Relaxed structures from a DFT study of O on As's site at the As core of the 90° Shockley partial in GaAs (F-43m)

They can include metastable forms and reference structures, such as a clean host or a free molecule. Learned potentials proposed many of the starting structures, and made any amorphous part.

The defect in the dipole's cell (As287Ga288O, charge -1), relaxed in r2SCAN:
576
Lattice="19.6274 -19.6999 0.0151 21.968 19.6999 -0.0305 0 0 16.0337" pbc="T T T"
Ga 22.72 -15.994 0.012
As 22.623 -13.536 0.011
Ga 17.999 -12.712 0.01
Ga 24.905 -12.673 0.008
As 10.981 -10.261 0.015
As 17.974 -10.249 0.01
As 24.881 -10.231 0.01
Ga 20.295 -9.43 0.011
Ga 27.183 -9.426 0.006
As 20.335 -6.971 0.013
As 27.211 -6.983 0.014
Ga 8.596 -6.119 0.016
Ga 15.705 -6.138 0.005
Ga 22.654 -6.143 0.015
As 29.581 -3.766 0.003
As 8.501 -3.66 0.019
As 15.835 -3.681 0.003
Ga 3.807 -2.866 0.011
Ga 18.198 -2.867 0.012
As 18.531 -0.422 0.016
Ga 1.109 0.415 0.019
Ga 20.857 0.42 0.013
As 35.439 2.809 -0.018
As 21.138 2.87 0.01
As 14.35 3.009 -0.001
Ga 30.595 3.591 0.032
Ga 23.473 3.701 0.012
Ga 16.634 3.753 0.01
As 30.604 6.084 0.001
As 16.706 6.186 0.012
As 23.582 6.158 0.006
Ga 32.938 6.945 -0.013
Ga 19 6.992 0.006
Ga 25.917 6.964 0.007
As 12.125 9.437 -0.003
As 19.022 9.438 0.005
As 25.948 9.429 -0.001
Ga 14.44 10.177 0.018
Ga 21.319 10.265 -0.004
Ga 28.275 10.253 0.004
As 21.28 12.72 -0.012
As 28.247 12.72 -0.009
Ga 16.697 13.466 -0.016
Ga 23.583 13.543 -0.014
As 23.469 15.999 -0.027
Ga 29.525 -6.208 0.07
As 3.45 -0.414 0.077
Ga 7.906 0.401 0.061
As 14.433 12.601 0.052
Ga 31.89 -3.054 0.176
Ga 13.872 0.627 0.28
As 32.433 -0.661 0.55
Ga 11.632 0.617 1.312
As 34.699 -0.627 1.742
Ga 12.179 -6.051 1.944
As 12.241 -3.567 1.855
As 10.961 2.94 1.902
As 16.976 -16.822 2.003
Ga 19.279 -15.988 2.013
As 19.169 -13.533 2.013
As 26.043 -13.502 1.996
Ga 14.472 -12.745 2.011
Ga 21.475 -12.712 2.013
As 14.471 -10.261 2.007
As 21.444 -10.256 2.013
As 28.304 -10.251 2.004
Ga 30.61 -9.496 2.026
Ga 9.819 -9.397 2.024
Ga 16.805 -9.43 2.016
Ga 23.745 -9.423 2.016
As 16.848 -6.961 2.022
As 23.784 -6.971 2.017
As 9.83 -6.902 2.014
Ga 26.09 -6.153 2.015
Ga 19.187 -6.148 2.018
As 5.02 -3.672 2.026
As 19.337 -3.689 2.016
As 26.211 -3.701 2.011
Ga 35.128 -3.032 1.981
Ga 21.688 -2.856 1.996
Ga 28.52 -2.891 2.019
Ga 14.685 -2.805 1.985
As 21.994 -0.409 2.005
As 28.854 -0.449 2.007
Ga 17.488 0.412 2.039
Ga 24.367 0.411 1.985
Ga 39.274 0.423 1.963
As 4.235 2.873 2.001
As 17.71 2.869 2.013
As 24.647 2.862 1.996
Ga 27.031 3.633 2.006
Ga 34.154 3.57 1.986
Ga 20.014 3.699 2.015
Ga 6.488 3.757 1.965
Ga 13.203 3.832 1.976
As 27.096 6.114 1.996
As 34.108 6.073 1.984
As 20.124 6.155 2.01
As 13.262 6.252 2.01
Ga 29.444 6.923 2.023
Ga 8.699 7.019 1.956
Ga 15.572 6.982 2.019
Ga 22.435 6.984 2.008
As 15.581 9.414 2.032
As 22.47 9.444 2.003
As 29.466 9.417 2.004
Ga 17.868 10.242 2.009
Ga 24.787 10.267 2.001
As 17.833 12.688 2.005
As 24.76 12.729 1.994
Ga 20.116 13.525 1.994
Ga 27.079 13.565 1.998
As 19.993 15.976 1.969
Ga 22.275 16.814 1.973
As 21.961 19.272 1.979
As 30.607 -7.074 2.061
Ga 32.913 -6.352 2.083
Ga 7.341 -2.791 2.065
As 15.198 -0.391 2.067
Ga 4.647 0.423 2.067
As 31.723 2.789 2.076
As 32.915 -3.952 2.153
As 7.031 -0.336 2.206
Ga 31.18 0.392 2.311
As 11.747 -0.357 3.639
Ga 11.189 -2.749 3.915
As 38.1 -0.433 3.914
Ga 35.712 0.393 3.853
Ga 9.852 3.809 3.932
As 20.436 -16.824 4.016
Ga 22.727 -15.993 4.023
As 15.675 -13.549 4.011
As 22.619 -13.54 4.018
Ga 17.996 -12.72 4.015
Ga 24.909 -12.711 4.014
As 10.985 -10.267 4.022
As 17.974 -10.259 4.016
As 24.872 -10.263 4.017
Ga 27.165 -9.452 4.011
Ga 13.306 -9.389 4.003
Ga 20.293 -9.437 4.017
As 20.336 -6.98 4.017
As 27.173 -7.017 4.022
As 13.327 -6.899 3.984
Ga 29.468 -6.244 4.048
Ga 15.684 -6.108 4.024
Ga 22.65 -6.144 4.017
Ga 8.673 -6.006 4.025
As 29.527 -3.831 4.02
As 36.238 -3.77 4.022
As 22.785 -3.692 4.01
As 15.788 -3.641 4.032
As 8.697 -3.496 4.031
Ga 3.775 -2.88 4.018
Ga 18.176 -2.85 4.017
Ga 25.1 -2.851 4.012
As 3.442 -0.423 4.018
As 25.429 -0.414 4.014
Ga 1.123 0.419 3.995
Ga 20.855 0.416 4.024
As 28.164 2.812 4.037
As 35.408 2.842 3.979
As 14.273 2.884 3.969
As 21.153 2.867 4.008
As 7.569 3.003 3.994
Ga 16.574 3.683 4.011
Ga 23.492 3.693 4.003
Ga 37.74 3.688 3.972
As 16.677 6.137 4.022
As 9.843 6.24 3.952
As 23.597 6.157 4.002
Ga 32.941 6.936 3.998
Ga 12.133 7.026 4.018
Ga 18.977 6.962 4.014
Ga 25.933 6.972 3.997
As 19.006 9.416 4.012
As 25.972 9.446 3.996
As 12.128 9.451 4.03
Ga 14.441 10.193 4.046
Ga 21.306 10.25 4.007
Ga 28.305 10.288 4.002
As 21.269 12.706 4
As 28.308 12.777 3.995
Ga 16.687 13.485 4.016
Ga 23.57 13.53 3.996
As 23.442 15.985 3.986
Ga 18.85 16.816 3.976
Ga 31.806 -3.025 4.112
As 18.509 -0.406 4.079
Ga 27.797 0.348 4.094
Ga 14.042 0.406 4.054
Ga 30.574 3.586 4.097
As 30.603 6.081 4.052
As 14.425 12.615 4.077
Ga 8.069 0.613 4.294
As 31.482 -0.684 4.402
Ga 10.305 0.607 5.335
As 34.864 -0.477 5.934
Ga 39.256 0.412 5.933
As 10.935 2.933 5.914
As 16.956 -16.829 6.012
Ga 19.266 -15.999 6.019
As 19.162 -13.541 6.023
As 26.043 -13.496 6.031
Ga 14.502 -12.712 6.014
Ga 21.469 -12.719 6.024
As 21.437 -10.261 6.024
As 14.484 -10.24 6.005
As 28.31 -10.247 6.012
Ga 30.609 -9.458 6.046
Ga 9.818 -9.4 6.025
Ga 16.816 -9.426 6.018
Ga 23.738 -9.428 6.017
As 16.857 -6.965 6.014
As 23.768 -6.977 6.024
As 9.829 -6.906 6.026
Ga 19.192 -6.153 6.019
Ga 26.07 -6.155 6.017
Ga 12.175 -6.054 6.008
As 4.997 -3.703 6.011
As 19.322 -3.699 6.016
As 26.181 -3.712 6.019
As 12.23 -3.565 6.006
Ga 21.658 -2.862 6.01
Ga 35.087 -2.937 6.015
Ga 7.304 -2.812 6.014
Ga 28.448 -2.802 5.957
As 29.004 -0.454 6.046
As 21.961 -0.416 6.017
Ga 24.279 0.427 5.994
As 4.232 2.879 6.015
As 17.691 2.861 6.018
As 24.621 2.874 6.015
Ga 13.222 3.733 5.986
Ga 20.011 3.682 6.009
Ga 26.989 3.69 6.013
Ga 34.213 3.664 6.019
Ga 6.495 3.762 6.023
As 20.123 6.142 6.013
As 34.15 6.134 6.002
As 13.245 6.187 6.017
As 27.077 6.153 6.014
Ga 8.706 7.014 5.971
Ga 15.552 6.959 6.027
Ga 22.437 6.969 6.007
Ga 29.426 6.953 6.033
As 15.572 9.398 6.048
As 22.47 9.429 6.006
As 29.46 9.436 6.015
Ga 17.864 10.226 6.019
Ga 24.787 10.249 6.002
As 17.834 12.672 6.014
As 24.753 12.71 5.996
Ga 20.112 13.53 6.003
Ga 27.068 13.541 5.993
As 19.987 15.986 5.998
Ga 22.274 16.823 5.995
As 21.983 19.285 5.971
As 30.603 -7.03 6.06
Ga 32.904 -6.276 6.088
As 32.874 -3.854 6.126
Ga 14.643 -2.779 6.058
As 6.75 -0.4 6.098
Ga 4.471 0.415 6.055
Ga 17.312 0.417 6.077
As 31.894 2.778 6.103
As 14.919 -0.327 6.203
Ga 32.578 0.384 6.236
As 10.197 -0.385 7.641
Ga 27.629 0.38 7.833
Ga 10.815 -2.774 7.914
Ga 35.954 0.385 7.901
Ga 9.87 3.785 7.934
As 20.432 -16.824 8.026
Ga 22.722 -15.993 8.028
As 15.679 -13.534 8.024
As 22.625 -13.534 8.028
Ga 18 -12.711 8.029
Ga 24.905 -12.671 8.022
As 10.976 -10.267 8.033
As 17.971 -10.25 8.028
As 24.878 -10.228 8.024
Ga 13.309 -9.424 8.012
Ga 20.292 -9.434 8.029
Ga 27.179 -9.427 8.011
As 20.326 -6.977 8.033
As 27.198 -6.982 8.018
As 13.353 -6.948 7.991
Ga 22.643 -6.153 8.03
Ga 8.597 -6.119 8.032
Ga 15.701 -6.142 8.02
As 36.181 -3.788 8.036
As 8.503 -3.66 8.033
As 15.83 -3.685 8.017
As 22.753 -3.699 8.035
As 29.569 -3.75 7.97
Ga 3.81 -2.866 8.029
Ga 18.191 -2.871 8.024
Ga 25.058 -2.845 7.993
As 18.517 -0.427 8.023
As 25.299 -0.408 8.035
As 38.245 -0.44 7.981
Ga 1.117 0.417 8.038
Ga 20.835 0.42 8.008
As 28.127 2.822 8.016
As 35.443 2.818 8.007
As 7.628 2.888 8.004
As 21.136 2.867 8.02
As 14.354 3.006 8.016
Ga 16.639 3.747 8.024
Ga 23.471 3.698 8.016
Ga 37.75 3.707 7.998
As 30.592 6.06 8.028
As 9.838 6.223 7.973
As 16.711 6.182 8.029
As 23.582 6.156 8.018
Ga 32.925 6.936 8.003
Ga 12.125 7.027 8.02
Ga 19.005 6.987 8.019
Ga 25.914 6.967 8.021
As 19.026 9.433 8.02
As 25.948 9.431 8.014
Ga 14.426 10.209 8.05
Ga 21.323 10.261 8.011
Ga 28.276 10.252 8.02
As 21.283 12.715 8.005
As 28.249 12.719 8.006
Ga 16.684 13.475 8.013
Ga 23.585 13.54 8.002
As 23.474 15.996 7.992
Ga 18.818 16.794 8.012
Ga 29.496 -6.197 8.061
As 3.456 -0.414 8.097
Ga 7.907 0.403 8.078
Ga 30.549 3.552 8.064
As 12.11 9.472 8.05
As 14.405 12.643 8.078
Ga 31.865 -3.001 8.173
Ga 13.879 0.623 8.293
As 32.376 -0.616 8.582
Ga 11.637 0.615 9.326
Ga 28.319 -2.744 9.714
As 34.659 -0.6 9.73
As 12.239 -3.569 9.872
As 28.69 -0.379 9.941
As 10.965 2.939 9.918
As 16.987 -16.817 10.021
Ga 19.289 -15.982 10.031
As 19.175 -13.529 10.03
As 26.05 -13.488 10.012
Ga 14.464 -12.754 10.028
Ga 21.48 -12.708 10.031
As 14.463 -10.269 10.025
As 21.449 -10.253 10.032
As 28.307 -10.228 10.018
Ga 9.815 -9.399 10.041
Ga 16.798 -9.437 10.033
Ga 23.751 -9.422 10.035
As 16.837 -6.968 10.041
As 23.782 -6.97 10.036
As 9.828 -6.904 10.031
Ga 19.173 -6.155 10.037
Ga 26.095 -6.179 10.027
Ga 12.177 -6.054 9.961
As 5.027 -3.671 10.041
As 19.299 -3.697 10.046
As 26.154 -3.719 10.036
Ga 21.632 -2.858 10.038
Ga 14.682 -2.809 10.002
Ga 24.197 0.439 10.021
Ga 39.299 0.431 9.989
As 4.241 2.879 10.018
As 17.712 2.863 10.028
As 24.609 2.874 10.029
Ga 34.146 3.556 10.005
Ga 20.015 3.693 10.03
Ga 26.991 3.664 10.027
Ga 6.493 3.766 9.982
Ga 13.207 3.829 9.993
As 20.128 6.149 10.025
As 27.078 6.135 10.029
As 34.093 6.061 10.001
As 13.266 6.25 10.027
Ga 29.434 6.921 10.038
Ga 8.706 7.034 9.975
Ga 15.576 6.982 10.032
Ga 22.437 6.982 10.023
As 15.584 9.416 10.042
As 22.474 9.441 10.018
As 29.463 9.416 10.022
Ga 17.874 10.237 10.025
Ga 24.789 10.267 10.017
As 17.836 12.682 10.019
As 24.764 12.729 10.01
Ga 20.12 13.519 10.011
Ga 27.082 13.566 10.014
As 20.006 15.971 9.996
Ga 22.285 16.815 9.995
As 21.979 19.274 10.004
Ga 30.588 -9.412 10.076
As 30.564 -6.947 10.121
Ga 32.889 -6.296 10.111
Ga 35.013 -3.009 10.052
Ga 7.346 -2.79 10.081
As 15.199 -0.398 10.084
As 21.878 -0.408 10.051
Ga 4.654 0.428 10.085
Ga 17.489 0.407 10.058
As 31.692 2.735 10.12
As 7.035 -0.335 10.223
As 32.727 -3.881 10.253
Ga 31.006 0.348 10.344
As 11.748 -0.359 11.655
Ga 35.706 0.405 11.846
Ga 11.19 -2.75 11.933
As 38.092 -0.429 11.917
Ga 9.855 3.811 11.947
As 20.449 -16.814 12.033
Ga 22.741 -15.978 12.039
As 15.675 -13.547 12.027
As 22.637 -13.521 12.035
Ga 17.998 -12.719 12.031
Ga 24.93 -12.681 12.031
As 10.978 -10.274 12.039
As 17.972 -10.259 12.032
As 24.909 -10.221 12.035
Ga 13.301 -9.395 12.021
Ga 20.292 -9.439 12.034
Ga 27.216 -9.393 12.029
As 20.33 -6.982 12.034
As 13.321 -6.904 12.002
As 27.242 -6.923 12.046
Ga 22.644 -6.151 12.036
Ga 15.677 -6.112 12.044
Ga 8.674 -6.005 12.042
As 36.221 -3.773 12.021
As 22.769 -3.698 12.033
As 8.699 -3.495 12.048
Ga 3.786 -2.877 12.033
Ga 25.077 -2.857 12.042
As 3.451 -0.42 12.037
As 25.305 -0.413 12.018
Ga 1.137 0.428 12.015
Ga 27.614 0.375 11.965
As 35.417 2.847 11.99
As 14.278 2.875 11.982
As 21.139 2.872 12.038
As 7.572 3.006 12.011
Ga 16.577 3.677 12.026
Ga 23.471 3.708 12.031
Ga 37.752 3.694 11.985
As 16.683 6.13 12.031
As 9.845 6.244 11.967
As 23.59 6.168 12.029
Ga 32.933 6.928 12.016
Ga 12.133 7.033 12.026
Ga 18.982 6.957 12.028
Ga 25.924 6.987 12.026
As 19.014 9.409 12.024
As 12.128 9.464 12.037
As 25.969 9.457 12.021
Ga 21.312 10.246 12.023
Ga 28.303 10.293 12.018
As 21.276 12.701 12.014
As 28.308 12.78 12.012
Ga 16.686 13.478 12.025
Ga 23.576 13.53 12.011
As 23.458 15.984 12
Ga 18.84 16.819 11.98
As 15.773 -3.645 12.056
Ga 18.156 -2.853 12.05
As 18.481 -0.408 12.119
Ga 14.045 0.4 12.072
Ga 20.813 0.425 12.084
As 28.136 2.803 12.052
Ga 30.562 3.58 12.117
As 30.59 6.075 12.07
Ga 14.445 10.198 12.052
As 14.421 12.622 12.079
Ga 29.52 -6.008 12.159
Ga 31.422 -3.218 12.276
Ga 8.07 0.615 12.31
O 29.661 -4.05 12.436
As 31.092 -0.754 12.649
Ga 10.307 0.606 13.35
As 28.861 -0.739 13.745
Ga 28.606 -3.195 13.86
As 34.801 -0.484 13.89
Ga 39.248 0.416 13.941
As 10.936 2.931 13.929
As 16.96 -16.827 14.024
Ga 19.271 -15.997 14.034
As 19.163 -13.54 14.038
As 26.046 -13.491 14.048
Ga 14.499 -12.718 14.032
Ga 21.471 -12.72 14.04
As 21.437 -10.265 14.039
As 14.482 -10.245 14.022
As 28.312 -10.239 14.032
Ga 30.606 -9.455 14.047
Ga 9.817 -9.4 14.042
Ga 16.814 -9.428 14.035
Ga 23.739 -9.44 14.035
As 16.856 -6.966 14.032
As 23.755 -6.994 14.041
As 9.827 -6.906 14.044
Ga 19.191 -6.152 14.039
Ga 26.055 -6.21 14.043
Ga 12.173 -6.055 14.026
As 26.236 -3.781 13.975
As 5 -3.702 14.03
As 19.326 -3.697 14.037
As 12.225 -3.567 14.026
Ga 21.664 -2.862 14.043
Ga 35.048 -2.941 13.985
Ga 7.306 -2.811 14.032
As 4.235 2.883 14.033
As 17.686 2.863 14.042
As 24.612 2.882 14.038
Ga 34.216 3.649 14.03
Ga 13.225 3.725 13.995
Ga 20.004 3.688 14.038
Ga 26.977 3.682 14.03
Ga 6.497 3.766 14.039
As 20.119 6.147 14.036
As 27.077 6.147 14.032
As 34.145 6.124 14.016
As 13.251 6.176 14.016
Ga 8.708 7.018 13.986
Ga 15.556 6.951 14.033
Ga 22.432 6.975 14.032
Ga 29.422 6.96 14.048
As 15.581 9.387 14.046
As 22.469 9.433 14.028
As 29.456 9.441 14.03
Ga 17.871 10.219 14.027
Ga 24.785 10.255 14.025
As 17.842 12.665 14.018
As 24.753 12.714 14.016
Ga 20.118 13.528 14.012
Ga 27.069 13.543 14.011
As 20.002 15.985 13.989
Ga 22.284 16.827 13.998
As 21.978 19.288 13.979
As 30.616 -7.017 14.087
Ga 32.926 -6.309 14.115
As 32.835 -3.889 14.134
Ga 14.636 -2.78 14.083
As 6.752 -0.4 14.114
As 21.971 -0.414 14.055
Ga 4.474 0.418 14.073
Ga 17.301 0.42 14.114
Ga 24.29 0.438 14.051
As 31.894 2.75 14.103
As 14.911 -0.328 14.229
Ga 32.524 0.332 14.328
As 10.196 -0.384 15.658
Ga 10.812 -2.774 15.933
Ga 35.904 0.361 15.901
Ga 9.867 3.781 15.948
As 20.43 -16.825 16.042
As 15.678 -13.538 16.039
Ga 13.314 -9.42 16.03
As 13.356 -6.944 16.008
As 36.213 -3.795 15.979
As 22.831 -3.688 16.022
Ga 25.18 -2.869 16.008
As 25.509 -0.426 15.975
As 38.217 -0.439 15.973
Ga 27.906 0.355 15.969
As 28.194 2.812 15.987
As 7.626 2.885 16.02
Ga 37.746 3.7 16.011
As 9.836 6.217 15.986
Ga 12.131 7.002 16.016
Ga 18.836 16.798 15.99
